Relaxed crystal structures

Co7Si (Fmm2), relaxed in r2SCAN:
{"group": "Fmm2", "cell": {"a": 4.9, "b": 8.026, "c": 8.646}, "sites": [["Si", "4a", 0, 0, 0], ["Co", "4a", 0, 0, 0.5002], ["Co", "8d", 0.2521, 0, 0.2499], ["Co", "8c", 0, 0.25, 0.1614], ["Co", "8b", 0.25, 0.25, 0.4111]]}

Co2RhSi (F-43m), relaxed in r2SCAN:
{"group": "F-43m", "cell": {"a": 5.725}, "sites": [["Co", "4a", 0, 0, 0], ["Co", "4c", 0.25, 0.25, 0.25], ["Rh", "4b", 0.5, 0.5, 0.5], ["Si", "4d", 0.75, 0.75, 0.75]]}

MnCo3Ge (R3m), relaxed in r2SCAN:
{"group": "R3m", "cell": {"a": 4.039, "c": 12.51}, "sites": [["Ge", "3a", 0, 0, 0], ["Co", "3a", 0, 0, 0.1989], ["Co", "3a", 0, 0, 0.3941], ["Co", "3a", 0, 0, 0.5907], ["Mn", "3a", 0, 0, 0.7923]]}

MnCo3H (I4mm), relaxed in r2SCAN:
{"group": "I4mm", "cell": {"a": 3.676, "c": 7.111}, "sites": [["Mn", "2a", 0, 0, 0], ["Co", "2a", 0, 0, 0.5201], ["Co", "4b", 0, 0.5, 0.2549], ["H", "2a", 0, 0, 0.2618]]}

Mn2Co5Sn (Amm2), relaxed in r2SCAN:
{"group": "Amm2", "cell": {"a": 4.124, "b": 5.866, "c": 8.306}, "sites": [["Sn", "2a", 0, 0, 0.003], ["Mn", "2b", 0.5, 0, 0.2466], ["Mn", "2a", 0, 0, 0.491], ["Co", "2b", 0.5, 0, 0.7431], ["Co", "4d", 0, 0.2633, 0.247], ["Co", "4e", 0.5, 0.2632, -0.0047]]}

Mn2Co5Sb (Amm2), relaxed in r2SCAN:
{"group": "Amm2", "cell": {"a": 4.143, "b": 5.859, "c": 8.322}, "sites": [["Sb", "2a", 0, 0, 0.004], ["Mn", "2b", 0.5, 0, 0.249], ["Mn", "2a", 0, 0, 0.4921], ["Co", "2b", 0.5, 0, 0.7402], ["Co", "4d", 0, 0.2624, 0.2483], ["Co", "4e", 0.5, 0.2589, -0.0034]]}

Mn3Co4Pd (Amm2), relaxed in r2SCAN:
{"group": "Amm2", "cell": {"a": 4.132, "b": 8.264, "c": 5.887}, "sites": [["Pd", "2b", 0.5, 0, 0.241], ["Mn", "2a", 0, 0, 0.5069], ["Mn", "4e", 0.5, 0.2531, -0.0019], ["Co", "2a", 0, 0, -0.028], ["Co", "2b", 0.5, 0, 0.76], ["Co", "4d", 0, 0.2481, 0.2463]]}

Mn2Co5Be (Amm2), relaxed in r2SCAN:
{"group": "Amm2", "cell": {"a": 3.948, "b": 5.595, "c": 7.939}, "sites": [["Be", "2a", 0, 0, 0.003], ["Mn", "2b", 0.5, 0, 0.2391], ["Mn", "2a", 0, 0, 0.4902], ["Co", "2b", 0.5, 0, 0.7447], ["Co", "4d", 0, 0.2606, 0.2458], ["Co", "4e", 0.5, 0.244, -0.0105]]}

Mn2Co5Sn (P4/mmm), relaxed in r2SCAN:
{"group": "P4/mmm", "cell": {"a": 4.108, "c": 5.924}, "sites": [["Sn", "1a", 0, 0, 0], ["Mn", "1c", 0.5, 0.5, 0], ["Mn", "1b", 0, 0, 0.5], ["Co", "1d", 0.5, 0.5, 0.5], ["Co", "4i", 0, 0.5, 0.2712]]}

Mn2Co5Sn (Cmmm), relaxed in r2SCAN:
{"group": "Cmmm", "cell": {"a": 5.967, "b": 8.232, "c": 4.084}, "sites": [["Mn", "4i", 0, 0.2449, 0], ["Co", "2c", 0.5, 0, 0.5], ["Co", "4f", 0.25, 0.25, 0.5], ["Co", "4g", 0.2759, 0, 0], ["Sn", "2d", 0, 0, 0.5]]}
